Relaxed structures from a DFT study of these cases:
- an N vacancy with added O near the interface of Al2O3 on GaN(0001)
- an N vacancy near the interface of Al2O3 on GaN(0001)

They can include metastable forms and reference structures, such as a clean host or a free molecule. Learned potentials proposed many of the starting structures, and made any amorphous part.

A periodic cell (Al52Ga75H4N74O80, net moment 1 μB), relaxed in r2SCAN:
285
Lattice="11.4785 0 0 -0.4415 11.47 0 -0.3313 -0.3754 23.6772" pbc="T T T"
N 7.862 5.499 0.032
N 0.794 10.089 0.031
N 8.74 2.459 0.104
N 2.525 4.007 0.077
N 10.954 4.787 0.122
N 6.964 8.556 0.146
N 6.54 0.174 0.225
N 0.337 1.689 0.183
N 4.75 6.266 0.164
N 1.685 7.063 0.247
N 3.906 9.366 0.187
N 10.046 7.834 0.287
N 9.156 10.891 0.28
Ga 5.161 1.486 0.669
Ga 2.159 2.195 0.698
Ga 7.355 3.74 0.67
Ga 4.313 4.469 0.747
Ga 2.545 10.629 0.741
Ga 8.3 0.734 0.847
Ga 10.475 3.009 0.765
Ga 1.225 5.244 0.8
Ga 9.575 6.006 0.8
Ga 6.557 6.752 0.769
Ga 3.482 7.574 0.816
Ga 0.343 8.358 0.83
Ga 5.671 9.83 0.824
Ga 10.967 11.339 0.794
Ga 8.685 9.085 0.882
N 5.186 1.443 2.658
N 2.112 2.202 2.667
N 10.502 2.972 2.715
N 7.396 3.73 2.669
N 4.309 4.49 2.708
N 1.228 5.265 2.741
N 9.611 6.016 2.749
N 6.532 6.788 2.728
N 2.541 10.624 2.704
N 10.954 11.376 2.735
N 8.288 0.693 2.773
N 3.438 7.564 2.753
N 0.354 8.332 2.765
N 8.723 9.092 2.804
N 5.65 9.857 2.759
Ga 3.433 0.938 3.338
Ga 5.641 3.215 3.329
Ga 6.508 0.187 3.364
Ga 0.354 1.698 3.354
Ga 8.726 2.486 3.366
Ga 2.55 3.975 3.353
Ga 10.94 4.749 3.38
Ga 7.84 5.499 3.358
Ga 4.764 6.272 3.352
Ga 1.673 7.045 3.39
Ga 10.057 7.804 3.385
Ga 6.957 8.569 3.403
Ga 3.87 9.36 3.366
Ga 0.796 10.115 3.397
Ga 9.179 10.886 3.395
N 6.518 0.18 5.315
N 3.425 0.934 5.299
N 0.347 1.691 5.314
N 8.739 2.468 5.324
N 5.644 3.221 5.291
N 2.542 3.979 5.314
N 10.939 4.745 5.336
N 7.848 5.514 5.311
N 4.761 6.287 5.309
N 1.664 7.04 5.345
N 10.06 7.805 5.338
N 6.966 8.586 5.347
N 3.868 9.356 5.321
N 0.784 10.106 5.343
N 9.184 10.879 5.344
Ga 5.187 1.445 5.946
Ga 4.317 4.495 5.921
Ga 6.532 6.793 5.948
Ga 3.439 7.566 5.937
Ga 11.389 -0.085 5.989
Ga 8.287 0.679 5.96
Ga 2.104 2.196 5.969
Ga 10.507 2.958 5.975
Ga 7.406 3.734 5.951
Ga 1.223 5.249 5.969
Ga 9.609 6.021 5.962
Ga 0.339 8.323 5.973
Ga 8.744 9.091 5.973
Ga 5.636 9.869 5.957
Ga 2.545 10.629 5.969
N -0.076 -0.099 7.949
N 8.29 0.665 7.916
N 5.174 1.448 7.896
N 2.096 2.196 7.934
N 10.516 2.947 7.939
N 7.413 3.736 7.905
N 4.315 4.508 7.869
N 9.604 6.019 7.916
N 6.539 6.812 7.897
N 3.429 7.572 7.905
N 0.343 8.311 7.946
N 8.764 9.087 7.927
N 5.631 9.881 7.908
N 2.531 10.627 7.922
N 1.214 5.25 7.962
Ga 8.735 2.447 8.541
Ga 5.635 3.229 8.506
Ga 2.577 3.97 8.534
Ga 4.771 6.292 8.483
Ga 1.675 7.046 8.478
Ga 6.976 8.615 8.515
Ga 3.864 9.368 8.533
Ga 6.51 0.203 8.558
Ga 3.424 0.929 8.581
Ga 0.347 1.666 8.626
Ga 10.894 4.741 8.573
Ga 7.84 5.524 8.557
Ga 10.059 7.783 8.585
Ga 0.791 10.086 8.609
Ga 9.192 10.878 8.578
N 5.629 3.252 10.437
N 4.772 6.319 10.413
N 6.482 0.253 10.511
N 3.4 0.922 10.541
N 8.737 2.448 10.482
N 2.605 3.981 10.502
N 7.812 5.531 10.525
N 10.074 7.746 10.546
N 6.984 8.665 10.451
N 3.846 9.377 10.48
N 9.216 10.884 10.528
N 0.345 1.631 10.628
N 10.867 4.744 10.555
O 1.694 7.022 10.577
N 0.806 10.007 10.579
Ga 1.201 5.155 11.008
Ga 10.469 2.917 11.148
Ga 7.392 3.715 11.053
Ga 4.38 4.554 11.079
Ga 6.516 6.867 11.073
Ga 3.553 7.611 11.107
Ga 8.765 9.112 11.095
Ga 5.636 9.931 11.068
Ga 8.278 0.667 11.182
Ga 5.14 1.524 11.181
Ga 2.121 2.205 11.2
Ga 2.535 10.616 11.216
Ga 9.527 6.016 11.29
Ga 0.289 8.284 11.301
Ga -0.515 11.273 11.302
H 8.307 0.607 12.716
O 1.114 5.042 12.835
O 6.569 7.392 12.838
O 7.316 3.363 12.879
O 4.788 4.791 12.916
O 3.857 7.505 12.906
O 9.073 8.958 12.926
O 5.318 9.997 12.882
O 4.762 1.958 12.959
O 1.838 2.463 13.036
O 10.399 3.007 13.087
O 9.023 6.135 13.147
O -0.25 10.69 13.094
O 2.55 10.833 13.096
O 0.235 7.849 13.17
Al 8.129 7.674 13.666
Al 5.609 3.32 13.75
Al 0.517 3.589 13.797
Al 5.289 8.391 13.822
Al 8.731 2.908 13.889
Al 4.03 6.056 13.933
Al 0.846 6.379 13.954
Al 4.155 10.905 13.952
Al 10.556 9.202 14.094
Al 1.128 11.133 14.306
Al 2.87 2.4 14.502
O 8.655 1.337 14.755
O -0.282 5.23 14.83
O 2.431 6.193 14.774
Al 9.341 5.743 14.923
O 6.963 8.628 14.858
O 5.543 0.476 15.012
O 4.122 3.622 14.994
O 4.246 9.428 14.983
O 5.081 6.866 15.066
O 9.658 7.635 15.107
O 3.06 0.744 15.209
O 0.421 0.784 15.168
O 6.649 2.984 15.233
O 8.974 4.024 15.186
O 0.707 9.623 15.237
O 9.436 10.254 15.222
Al 10.147 0.51 15.37
O 1.379 3.14 15.352
Al 7.027 1.181 15.596
O 7.527 5.95 15.654
Al 7.956 9.647 15.95
Al 6.501 7.324 16.134
Al 7.46 4.228 16.293
Al 4.505 0.848 16.503
Al 2.421 6.5 16.52
Al 0.637 1.981 16.629
Al -0.157 5.077 16.639
O 7.253 11.101 16.565
Al 4.342 3.972 16.728
Al 4.07 9.167 16.674
O 10.334 1.452 16.838
O 0.74 6.52 16.896
O 2.589 8.224 16.851
Al 0.974 9.099 16.895
O 9.728 5.833 16.955
Al 9.621 7.618 17.031
O 7.968 8.275 17.085
O 6.149 1.449 17.211
O 3.815 2.375 17.277
O 5.921 4.534 17.371
O 3.225 5.219 17.419
O 5.328 8.062 17.354
O 10.763 8.916 17.439
O 0.004 3.563 17.501
O 3.979 10.764 17.465
O 8.506 3.826 17.772
Al 9.562 2.465 18.025
Al 7.145 0.377 18.085
O 1.513 1.394 18.111
O 1.555 9.86 18.474
Al 9.058 5.367 18.697
O 8.496 1.197 18.758
Al 3.3 2.326 18.968
O 9.695 7.228 18.999
Al 5.071 7.684 19.07
Al 10.268 9.315 19.123
Al 1.533 -0.016 19.206
Al 5.891 4.644 19.203
O 2.134 3.681 19.346
O 8.678 10.131 19.349
O 5.906 10.804 19.257
O -0.631 11.03 19.312
Al 0.312 3.479 19.383
O 10.711 4.969 19.434
Al 2.928 5.324 19.378
O 4.646 6.017 19.421
O 3.746 8.821 19.421
Al 4.092 10.661 19.366
O 10.567 2.206 19.498
O 1.674 6.647 19.455
O 3.394 0.61 19.6
Al 9.862 0.511 19.68
O 4.805 3.276 19.666
O 7.535 5.214 19.703
Al 1.943 8.452 19.651
Al -0.196 6.672 19.814
O 6.5 8.099 19.936
Al 7.112 9.693 19.867
O 0.114 8.507 20.076
O 1.581 -0.277 21.135
O 6.731 2.091 21.333
O 0.535 3.633 21.307
O 3.043 5.14 21.301
O 3.977 10.626 21.324
O 9.322 0.634 21.41
O 3.401 2.29 21.548
O 5.804 4.776 21.523
O 2.04 8.654 21.469
Al 5.238 2.942 21.554
O 8.963 3.86 21.575
Al 7.602 5.135 21.65
O 10.781 6.319 21.552
O 7.24 9.763 21.635
Al 3.163 0.462 21.678
O 8.021 6.924 21.722
O 4.828 7.646 21.738
O 10.024 9.266 21.731
Al 0.476 9.596 21.765
Al 8.345 2.137 21.895
Al 2.232 3.647 21.867
Al 10.607 4.521 21.921
Al 6.632 8.072 21.888
Al 4.477 5.899 21.981
Al 3.664 9.007 22.012
Al 9.629 7.529 22.14
Al 8.763 10.482 22.141
H -0.016 1.292 22.839
H 6.245 -0.231 22.881
H 1.351 6.714 22.904
N 3.093 0.512 23.647
N 5.261 2.867 23.641

A periodic cell (Al52Ga75H4N74O80, charge +1), relaxed in r2SCAN:
285
Lattice="11.4785 0 0 -0.4415 11.47 0 -0.3313 -0.3754 23.6772" pbc="T T T"
N 7.861 5.499 0.041
N 0.795 10.088 0.04
N 8.74 2.459 0.112
N 2.525 4.007 0.081
N 10.954 4.787 0.13
N 6.54 0.173 0.233
N 0.337 1.689 0.193
N 4.749 6.266 0.173
N 6.963 8.555 0.153
N 3.905 9.365 0.192
N 1.684 7.062 0.257
N 10.046 7.833 0.295
N 9.156 10.891 0.287
Ga 5.16 1.485 0.67
Ga 2.159 2.195 0.7
Ga 7.354 3.739 0.673
Ga 2.546 10.628 0.743
Ga 8.3 0.733 0.85
Ga 10.474 3.009 0.769
Ga 4.312 4.468 0.75
Ga 1.225 5.243 0.803
Ga 9.574 6.005 0.804
Ga 6.557 6.751 0.772
Ga 3.482 7.574 0.82
Ga 0.343 8.358 0.834
Ga 5.67 9.829 0.825
Ga 10.967 11.338 0.797
Ga 8.684 9.086 0.885
N 5.186 1.442 2.664
N 2.112 2.202 2.674
N 10.502 2.972 2.724
N 7.396 3.729 2.676
N 4.307 4.49 2.717
N 1.228 5.264 2.749
N 6.531 6.787 2.735
N 2.541 10.623 2.712
N 10.954 11.375 2.742
N 8.288 0.692 2.779
N 9.612 6.015 2.757
N 3.437 7.563 2.761
N 0.354 8.33 2.774
N 8.723 9.091 2.81
N 5.649 9.855 2.765
Ga 3.433 0.937 3.338
Ga 5.641 3.214 3.328
Ga 6.508 0.186 3.364
Ga 0.354 1.697 3.355
Ga 8.726 2.485 3.367
Ga 2.549 3.975 3.356
Ga 10.94 4.748 3.383
Ga 7.839 5.498 3.358
Ga 4.764 6.272 3.353
Ga 1.673 7.044 3.392
Ga 10.057 7.803 3.386
Ga 6.956 8.568 3.403
Ga 3.87 9.359 3.367
Ga 0.796 10.114 3.398
Ga 9.179 10.885 3.395
N 6.518 0.179 5.318
N 3.424 0.933 5.303
N 0.347 1.689 5.319
N 8.739 2.466 5.328
N 5.644 3.22 5.294
N 2.54 3.979 5.323
N 10.941 4.744 5.345
N 7.848 5.513 5.315
N 4.76 6.287 5.315
N 10.06 7.804 5.343
N 3.867 9.354 5.327
N 0.783 10.103 5.349
N 9.184 10.878 5.348
N 1.663 7.039 5.354
N 6.966 8.585 5.351
Ga 5.187 1.444 5.943
Ga 7.406 3.733 5.949
Ga 4.318 4.494 5.918
Ga 6.533 6.792 5.946
Ga 3.439 7.566 5.936
Ga 11.388 -0.086 5.988
Ga 8.287 0.678 5.958
Ga 2.104 2.194 5.968
Ga 10.506 2.956 5.974
Ga 1.222 5.248 5.971
Ga 9.607 6.02 5.96
Ga 0.338 8.323 5.972
Ga 8.743 9.09 5.971
Ga 5.637 9.869 5.954
Ga 2.545 10.628 5.968
N 8.292 0.663 7.916
N 5.174 1.445 7.894
N 2.095 2.195 7.936
N 10.519 2.946 7.941
N 7.414 3.734 7.904
N 4.315 4.506 7.868
N 9.604 6.017 7.917
N 6.54 6.81 7.897
N 3.428 7.569 7.911
N 8.765 9.085 7.927
N 5.631 9.878 7.907
N 2.531 10.625 7.923
N -0.074 -0.102 7.95
N 1.214 5.252 7.974
N 0.344 8.308 7.951
Ga 8.736 2.444 8.539
Ga 5.637 3.225 8.501
Ga 2.58 3.967 8.53
Ga 4.774 6.288 8.479
Ga 1.675 7.047 8.463
Ga 6.976 8.614 8.512
Ga 3.865 9.37 8.529
Ga 6.511 0.201 8.554
Ga 3.425 0.929 8.577
Ga 0.348 1.663 8.624
Ga 10.89 4.739 8.57
Ga 7.839 5.521 8.554
Ga 10.056 7.781 8.581
Ga 0.791 10.085 8.605
Ga 9.192 10.876 8.576
N 5.629 3.249 10.43
N 4.768 6.314 10.407
N 6.984 8.662 10.448
N 6.483 0.249 10.505
N 3.399 0.923 10.536
N 8.741 2.448 10.479
N 2.604 3.987 10.495
N 7.81 5.529 10.52
N 10.077 7.74 10.54
N 3.841 9.373 10.474
N 9.218 10.88 10.524
N 0.347 1.629 10.624
N 10.87 4.748 10.551
O 1.693 7.019 10.565
N 0.809 10 10.575
Ga 7.391 3.711 11.049
Ga 1.201 5.15 11.006
Ga 10.471 2.915 11.149
Ga 4.384 4.548 11.077
Ga 6.515 6.864 11.073
Ga 3.564 7.61 11.099
Ga 8.764 9.11 11.095
Ga 5.637 9.929 11.07
Ga 8.279 0.665 11.181
Ga 5.144 1.52 11.177
Ga 2.124 2.205 11.199
Ga 2.537 10.617 11.213
Ga 9.523 6.015 11.288
Ga 0.281 8.289 11.294
Ga -0.516 11.27 11.302
H 8.313 0.598 12.714
O 1.123 5.055 12.826
O 6.565 7.392 12.832
O 4.765 1.953 12.949
O 7.318 3.361 12.87
O 4.788 4.787 12.908
O 3.844 7.5 12.895
O 9.076 8.95 12.918
O 5.304 10 12.876
O 1.842 2.474 13.026
O 10.404 3.016 13.077
O 9.03 6.134 13.136
O 0.251 7.842 13.139
O -0.25 10.687 13.086
O 2.544 10.826 13.084
Al 5.612 3.313 13.749
Al 8.126 7.671 13.668
Al 0.521 3.601 13.798
Al 5.284 8.397 13.823
Al 8.731 2.91 13.888
Al 4.034 6.054 13.928
Al 0.856 6.384 13.957
Al 4.144 10.918 13.959
Al 10.553 9.2 14.098
Al 1.128 11.121 14.307
Al 2.871 2.394 14.497
O 8.663 1.337 14.745
O -0.27 5.226 14.822
O 2.439 6.189 14.77
O 6.963 8.633 14.849
Al 9.349 5.744 14.921
O 5.554 0.48 15.008
O 4.128 3.615 14.986
O 4.243 9.434 14.98
O 5.083 6.874 15.055
O 9.667 7.637 15.095
O 3.076 0.728 15.186
O 0.43 0.773 15.174
O 6.661 2.985 15.223
O 8.98 4.028 15.179
O 0.7 9.601 15.223
O 9.436 10.257 15.214
O 1.386 3.132 15.341
Al 10.152 0.512 15.373
Al 7.038 1.182 15.595
O 7.531 5.957 15.636
Al 7.956 9.651 15.946
Al 6.503 7.328 16.131
Al 7.462 4.234 16.285
Al 4.518 0.849 16.503
Al 2.431 6.507 16.515
Al 0.642 1.99 16.632
Al -0.146 5.093 16.638
O 7.261 11.106 16.565
Al 4.34 3.971 16.723
Al 4.075 9.174 16.675
O 10.337 1.476 16.828
O 2.6 8.227 16.845
O 9.733 5.835 16.943
O 0.739 6.556 16.856
Al 0.97 9.075 16.889
Al 9.621 7.62 17.032
O 7.968 8.274 17.073
O 6.158 1.455 17.208
O 3.815 2.372 17.267
O 5.921 4.539 17.359
O 3.219 5.216 17.412
O 5.332 8.063 17.351
O 10.755 8.923 17.434
O 0.035 3.581 17.498
O 3.986 10.769 17.466
O 8.507 3.833 17.765
Al 9.552 2.465 18.027
Al 7.146 0.378 18.087
O 1.521 1.397 18.11
O 1.55 9.853 18.467
Al 9.058 5.369 18.697
O 8.498 1.196 18.76
Al 3.295 2.322 18.96
O 9.692 7.223 18.991
Al 5.072 7.685 19.068
Al 10.273 9.326 19.119
Al 1.537 -0.019 19.201
Al 5.889 4.644 19.194
O 5.909 10.806 19.26
O -0.628 11.038 19.308
Al 0.314 3.485 19.382
O 2.138 3.681 19.354
O 10.71 4.972 19.432
Al 2.927 5.325 19.38
O 4.645 6.017 19.415
O 1.668 6.647 19.444
O 3.745 8.821 19.422
O 8.681 10.133 19.358
Al 4.095 10.662 19.371
O 10.567 2.213 19.491
O 3.394 0.608 19.601
Al 9.866 0.517 19.686
O 4.806 3.275 19.661
O 7.532 5.212 19.702
Al 1.941 8.452 19.65
Al -0.202 6.675 19.819
O 6.499 8.102 19.939
Al 7.114 9.695 19.873
O 0.108 8.508 20.077
O 1.581 -0.281 21.137
O 6.73 2.089 21.342
O 0.533 3.635 21.309
O 3.041 5.144 21.304
O 3.977 10.625 21.33
O 9.326 0.638 21.416
Al 5.237 2.942 21.55
O 5.802 4.775 21.531
O 2.037 8.649 21.471
O 3.405 2.291 21.555
O 8.962 3.861 21.581
Al 7.6 5.134 21.648
O 10.778 6.319 21.557
O 7.242 9.763 21.642
Al 3.163 0.462 21.679
O 8.02 6.923 21.727
O 4.828 7.645 21.744
O 10.026 9.266 21.744
Al 0.475 9.594 21.768
Al 8.344 2.137 21.901
Al 2.233 3.647 21.866
Al 10.605 4.521 21.926
Al 6.63 8.073 21.89
Al 4.476 5.899 21.988
Al 3.662 9.005 22.014
Al 9.626 7.529 22.146
Al 8.765 10.483 22.145
H -0.017 1.292 22.849
H 6.245 -0.232 22.889
H 1.351 6.714 22.913
N 3.092 0.512 23.654
N 5.261 2.867 23.651

A periodic cell (Al52Ga75H4N74O80, charge +1), relaxed in r2SCAN:
285
Lattice="11.4785 0 0 -0.4415 11.47 0 -0.3313 -0.3754 23.6772" pbc="T T T"
N 7.866 5.5 0.043
N 0.801 10.092 0.039
N 8.743 2.458 0.111
N 2.53 4.004 0.095
N 10.958 4.79 0.128
N 6.544 0.173 0.238
N 0.342 1.69 0.196
N 4.758 6.267 0.17
N 6.969 8.556 0.156
N 3.911 9.366 0.199
N 1.69 7.063 0.257
N 10.053 7.836 0.286
N 9.163 10.89 0.288
Ga 5.166 1.488 0.678
Ga 2.164 2.192 0.707
Ga 7.359 3.74 0.675
Ga 2.55 10.629 0.748
Ga 10.476 3.011 0.766
Ga 4.321 4.469 0.752
Ga 1.228 5.243 0.804
Ga 9.579 6.008 0.8
Ga 6.562 6.752 0.774
Ga 3.488 7.572 0.818
Ga 0.348 8.36 0.83
Ga 5.676 9.83 0.831
Ga 10.972 11.34 0.799
Ga 8.304 0.734 0.85
Ga 8.691 9.084 0.883
N 5.186 1.443 2.674
N 2.112 2.201 2.681
N 10.499 2.973 2.723
N 7.396 3.73 2.682
N 4.309 4.491 2.721
N 6.53 6.789 2.739
N 2.541 10.623 2.717
N 10.953 11.377 2.745
N 8.286 0.693 2.782
N 1.227 5.264 2.752
N 9.61 6.018 2.756
N 3.437 7.563 2.762
N 0.353 8.333 2.773
N 8.721 9.093 2.811
N 5.648 9.857 2.771
Ga 3.433 0.937 3.345
Ga 5.641 3.215 3.335
Ga 6.507 0.187 3.371
Ga 0.352 1.7 3.356
Ga 8.724 2.485 3.371
Ga 2.55 3.975 3.356
Ga 10.937 4.749 3.379
Ga 7.838 5.498 3.359
Ga 4.763 6.273 3.356
Ga 1.671 7.045 3.389
Ga 10.054 7.804 3.383
Ga 6.954 8.57 3.407
Ga 3.869 9.359 3.371
Ga 0.795 10.116 3.399
Ga 9.176 10.887 3.396
N 6.509 0.179 5.328
N 3.419 0.935 5.312
N 0.342 1.695 5.32
N 8.73 2.466 5.335
N 5.638 3.22 5.304
N 2.538 3.979 5.325
N 10.931 4.745 5.341
N 7.839 5.513 5.319
N 4.754 6.288 5.32
N 10.049 7.806 5.341
N 3.86 9.356 5.332
N 1.656 7.04 5.352
N 6.955 8.588 5.357
N 0.778 10.11 5.351
N 9.173 10.882 5.35
Ga 4.314 4.495 5.925
Ga 3.432 7.566 5.936
Ga 11.377 -0.08 5.983
Ga 8.275 0.679 5.969
Ga 5.18 1.445 5.955
Ga 2.098 2.196 5.972
Ga 10.498 2.958 5.974
Ga 7.4 3.734 5.958
Ga 1.214 5.246 5.962
Ga 9.599 6.02 5.958
Ga 6.526 6.794 5.951
Ga 0.326 8.327 5.962
Ga 8.732 9.094 5.969
Ga 5.626 9.871 5.968
Ga 2.541 10.631 5.974
N -0.095 -0.091 7.944
N 8.268 0.662 7.933
N 5.163 1.446 7.91
N 2.088 2.2 7.943
N 10.505 2.946 7.941
N 7.404 3.734 7.917
N 4.311 4.51 7.879
N 9.591 6.015 7.916
N 6.529 6.814 7.904
N 3.411 7.567 7.91
N 0.322 8.317 7.935
N 8.745 9.09 7.926
N 5.609 9.879 7.93
N 2.526 10.63 7.934
N 1.199 5.246 7.957
Ga 1.646 7.044 8.435
Ga 8.728 2.443 8.548
Ga 5.627 3.224 8.515
Ga 2.571 3.976 8.531
Ga 4.764 6.296 8.484
Ga 6.961 8.617 8.521
Ga 3.844 9.358 8.546
Ga 6.489 0.201 8.585
Ga 3.414 0.936 8.593
Ga 0.336 1.67 8.623
Ga 10.88 4.739 8.567
Ga 7.827 5.524 8.562
Ga 10.035 7.784 8.566
Ga 0.773 10.098 8.582
Ga 9.176 10.877 8.578
N 5.62 3.243 10.449
N 4.759 6.333 10.419
N 8.738 2.44 10.489
N 2.602 4.008 10.495
N 10.859 4.744 10.547
N 7.795 5.532 10.533
O 1.625 7.018 10.476
N 10.045 7.744 10.522
N 6.964 8.666 10.459
N 3.802 9.331 10.51
N 0.785 10.033 10.541
N 9.197 10.879 10.527
N 6.44 0.244 10.556
N 3.38 0.934 10.563
N 0.338 1.638 10.621
Ga 1.18 5.147 11.013
Ga 7.391 3.708 11.05
Ga 4.386 4.563 11.086
Ga 6.503 6.871 11.092
Ga 3.471 7.55 11.082
Ga 8.743 9.109 11.106
Ga 5.601 9.906 11.093
Ga 8.26 0.661 11.194
Ga 5.104 1.54 11.225
Ga 2.1 2.233 11.212
Ga 10.472 2.92 11.168
Ga 0.245 8.326 11.216
Ga 2.51 10.615 11.204
Ga 9.524 6.013 11.288
Ga -0.538 11.289 11.292
H 8.313 0.568 12.726
O 1.139 5.193 12.839
O 3.219 7.076 12.849
O 6.54 7.44 12.849
O 7.35 3.295 12.866
O 4.953 4.838 12.863
O 9.081 8.913 12.921
O 5.216 9.932 12.899
O 4.669 2.071 13.017
O 1.847 2.597 13.016
O 10.444 3.051 13.077
O 9.027 6.11 13.123
O 0.362 7.972 13.061
O -0.279 10.718 13.076
O 2.514 10.809 13.074
Al 1.551 6.757 13.564
Al 5.691 3.368 13.727
Al 8.148 7.627 13.701
Al 8.799 2.894 13.86
Al 0.541 3.773 13.891
Al 5.415 8.461 13.957
Al 4.076 10.906 14.012
Al 4.056 5.823 14.086
Al 10.571 9.182 14.079
Al 1.106 11.134 14.271
Al 2.954 2.448 14.419
O 8.687 1.341 14.745
O 4.111 3.916 14.945
O -0.3 5.062 14.905
Al 9.441 5.698 14.889
O 2.458 6.142 14.949
O 7.001 8.657 14.888
O 5.611 0.431 14.979
O 5.098 6.925 14.976
O 4.203 9.402 15.01
O 3.164 0.743 15.117
O 9.692 7.618 15.082
O 0.46 0.781 15.164
O 8.901 4.016 15.15
O 0.728 9.62 15.212
O 9.469 10.247 15.205
O 6.579 2.983 15.256
Al 10.18 0.505 15.368
O 1.488 3.115 15.365
Al 7.063 1.18 15.59
O 7.515 5.968 15.592
Al 8.017 9.65 15.988
Al 6.528 7.317 16.161
Al 7.463 4.245 16.275
Al 4.562 0.841 16.481
Al 0.685 1.989 16.61
O 7.313 11.109 16.575
Al 4.354 4.034 16.732
Al -0.184 5.04 16.66
Al 2.314 6.47 16.655
Al 4.033 9.136 16.715
O 10.376 1.43 16.837
O 9.685 5.805 16.941
O 2.532 8.21 16.881
Al 0.964 9.158 16.902
Al 9.66 7.588 17.033
O 0.662 6.462 17.105
O 7.995 8.252 17.086
O 6.176 1.427 17.203
O 3.855 2.4 17.187
O 5.316 8.024 17.348
O 5.936 4.591 17.367
O 10.757 8.941 17.42
O 0 3.524 17.518
O 3.234 5.226 17.494
O 3.987 10.762 17.45
O 8.51 3.802 17.761
Al 9.612 2.466 18.016
Al 7.187 0.38 18.092
O 1.586 1.391 18.084
O 1.568 9.884 18.477
Al 9.06 5.35 18.691
O 8.528 1.208 18.762
Al 3.279 2.313 18.881
O 9.719 7.223 18.98
Al 5.082 7.678 19.084
Al 10.28 9.316 19.118
Al 1.55 -0.003 19.216
Al 5.9 4.647 19.208
O 5.924 10.808 19.25
O -0.612 11.034 19.309
Al 0.321 3.48 19.404
O 2.139 3.661 19.357
O 10.708 4.955 19.441
Al 2.955 5.301 19.422
O 3.76 8.832 19.399
O 8.691 10.132 19.354
Al 4.11 10.675 19.365
O 10.601 2.191 19.511
O 4.669 6.02 19.468
O 1.723 6.644 19.51
O 3.421 0.627 19.596
O 4.793 3.282 19.635
Al 9.882 0.514 19.689
O 7.546 5.208 19.707
Al 1.959 8.454 19.652
Al -0.167 6.662 19.782
O 6.514 8.106 19.938
Al 7.125 9.7 19.876
O 0.131 8.505 20.058
O 1.596 -0.262 21.139
O 6.732 2.085 21.335
O 0.547 3.635 21.323
O 3.063 5.116 21.325
O 3.992 10.629 21.326
O 9.332 0.634 21.419
Al 5.237 2.937 21.541
O 5.817 4.762 21.53
O 10.796 6.322 21.541
O 2.052 8.674 21.47
O 3.428 2.288 21.583
O 8.97 3.858 21.585
Al 7.612 5.131 21.65
O 7.253 9.764 21.645
Al 3.183 0.469 21.684
O 8.03 6.923 21.727
O 4.838 7.652 21.745
O 10.042 9.269 21.732
Al 0.488 9.605 21.764
Al 8.347 2.135 21.896
Al 2.244 3.631 21.884
Al 10.614 4.528 21.919
Al 6.643 8.074 21.893
Al 4.494 5.898 21.981
Al 3.675 9.014 22.023
Al 9.644 7.527 22.132
Al 8.778 10.482 22.146
H 6.247 -0.231 22.894
H -0.009 1.294 22.852
H 1.354 6.71 22.913
N 3.099 0.51 23.662
N 5.269 2.866 23.66
